Relaxed structures: P63mc CdSe(10-10) on Cmcm Al2TiO5(011)

3 cells of CdSe(10-10) on 2 of Al2TiO5(011), with [0001] along [100]; the film is strained by +3.3% and +1.9% in the plane and −2.7% along its normal. The learned potential PET-MAD placed the film on the substrate, for up to three pairs of terminations. DFT then relaxed up to 6 Å on each side of the interface, with the rest of the substrate held and the rest of the film rigid, and the same atoms of each slab alone.

The strained slab of P63mc CdSe(10-10) alone (36 Cd and 36 Se atoms), relaxed in r2SCAN+rVV10:
72
Lattice="7.1802 0 0 0 13.4145 0 0 0 33.6" pbc="T T F"
Se 3.084 3.154 6.995
Se 3.083 7.627 6.999
Se 3.084 12.098 6.999
Cd 5.509 3.156 7.74
Cd 5.507 7.627 7.742
Cd 5.506 12.1 7.743
Cd 2.396 0.919 8.231
Cd 2.398 5.389 8.23
Cd 2.396 9.862 8.23
Se 6.815 0.922 8.251
Se 6.817 5.392 8.251
Se 6.815 9.864 8.251
Se 3.272 0.918 10.776
Cd 5.949 0.92 10.783
Se 3.273 5.389 10.775
Cd 5.95 5.392 10.782
Se 3.272 9.861 10.774
Cd 5.949 9.863 10.783
Cd 2.388 3.152 11.925
Se 6.887 3.157 11.886
Cd 2.388 7.624 11.925
Se 6.887 7.628 11.886
Cd 2.388 12.095 11.925
Se 6.887 12.1 11.886
Se 3.298 3.153 14.417
Cd 5.978 3.157 14.378
Se 3.298 7.625 14.417
Cd 5.978 7.628 14.378
Se 3.298 12.096 14.417
Cd 5.978 12.1 14.378
Se 6.887 0.921 15.534
Se 6.887 5.393 15.534
Se 6.887 9.864 15.534
Cd 2.388 0.917 15.572
Cd 2.388 5.388 15.572
Cd 2.388 9.86 15.572
Cd 5.978 0.921 18.026
Cd 5.978 5.393 18.026
Cd 5.978 9.864 18.026
Se 3.298 0.917 18.064
Se 3.298 5.389 18.064
Se 3.298 9.86 18.064
Cd 2.388 3.152 19.22
Se 6.887 3.157 19.181
Cd 2.388 7.624 19.22
Se 6.887 7.628 19.181
Cd 2.388 12.095 19.22
Se 6.887 12.1 19.181
Se 3.298 3.153 21.712
Cd 5.978 3.157 21.673
Se 3.298 7.625 21.712
Cd 5.978 7.628 21.673
Se 3.298 12.096 21.712
Cd 5.978 12.1 21.673
Cd 2.36 0.916 22.816
Se 6.863 0.921 22.825
Cd 2.36 5.388 22.816
Se 6.863 5.393 22.825
Cd 2.36 9.859 22.816
Se 6.863 9.864 22.825
Se 3.226 0.918 25.348
Se 3.226 5.389 25.348
Se 3.226 9.861 25.348
Cd 5.986 0.918 25.367
Cd 5.986 5.389 25.367
Cd 5.986 9.861 25.367
Cd 1.913 3.154 25.86
Cd 1.913 7.625 25.86
Cd 1.913 12.097 25.86
Se 6.668 3.154 26.605
Se 6.668 7.626 26.605
Se 6.668 12.097 26.605
